Relaxed structures from a DFT study of gaseous Ru(C6H6)(C4H6); name: (benzene)(butadiene)ruthenium

They can include metastable forms and fragments. An ion may have rearranged or come apart. Learned potentials proposed many of the starting structures.

The neutral form of Ru(C6H6)(C4H6) (10 C, 12 H and 1 Ru atoms, singlet), relaxed in ωB97X-D3(BJ):
23
pbc="F F F"
Ru 0.02 -0.012 0.098
C 0.802 1.488 -1.298
C -0.602 1.414 -1.48
C -1.219 0.149 -1.696
C -0.414 -1.019 -1.829
C 0.988 -0.928 -1.642
C 1.617 0.322 -1.375
H 1.259 2.444 -1.036
H -1.213 2.312 -1.371
H -2.305 0.078 -1.787
H -0.88 -1.993 -1.989
H 1.589 -1.839 -1.647
H 2.693 0.382 -1.213
C 0.42 -1.542 1.535
C -0.918 -1.042 1.69
C -1.04 0.364 1.89
C 0.192 1.105 1.911
H 0.519 -2.576 1.185
H 1.195 -1.248 2.251
H -1.81 -1.656 1.525
H -2.025 0.841 1.88
H 0.109 2.197 1.863
H 1.022 0.758 2.536

The cation of Ru(C6H6)(C4H6) (10 C, 12 H and 1 Ru atoms, charge +1, doublet), relaxed in ωB97X-D3(BJ):
23
pbc="F F F"
Ru 0.176 -0.011 0.184
C 0.834 1.497 -1.33
C -0.586 1.387 -1.407
C -1.19 0.135 -1.661
C -0.383 -1.022 -1.747
C 1.037 -0.915 -1.671
C 1.645 0.354 -1.522
H 1.293 2.468 -1.132
H -1.206 2.274 -1.259
H -2.278 0.051 -1.713
H -0.846 -2.004 -1.863
H 1.653 -1.813 -1.739
H 2.732 0.436 -1.453
C 0.338 -1.644 1.573
C -0.935 -1.048 1.714
C -1.054 0.366 1.915
C 0.1 1.179 1.973
H 0.389 -2.686 1.245
H 1.188 -1.315 2.182
H -1.841 -1.608 1.467
H -2.046 0.817 1.811
H -0.028 2.264 1.947
H 1.008 0.837 2.486

The anion of Ru(C6H6)(C4H6) (10 C, 12 H and 1 Ru atoms, charge -1, doublet), relaxed in ωB97X-D3(BJ):
23
pbc="F F F"
Ru -0.008 -0.078 0.12
C 0.945 1.569 -1.683
C -0.489 1.471 -1.405
C -1.208 0.265 -1.638
C -0.481 -0.961 -1.829
C 0.94 -0.927 -1.661
C 1.619 0.298 -1.43
H 1.457 2.486 -1.374
H -1.064 2.382 -1.206
H -2.303 0.255 -1.631
H -1.004 -1.908 -1.985
H 1.49 -1.872 -1.613
H 2.7 0.269 -1.266
C 0.491 -1.56 1.604
C -0.887 -1.135 1.706
C -1.106 0.27 1.869
C 0.079 1.104 1.918
H 0.658 -2.602 1.295
H 1.221 -1.211 2.348
H -1.738 -1.812 1.559
H -2.126 0.675 1.844
H -0.086 2.189 1.858
H 0.898 0.833 2.599
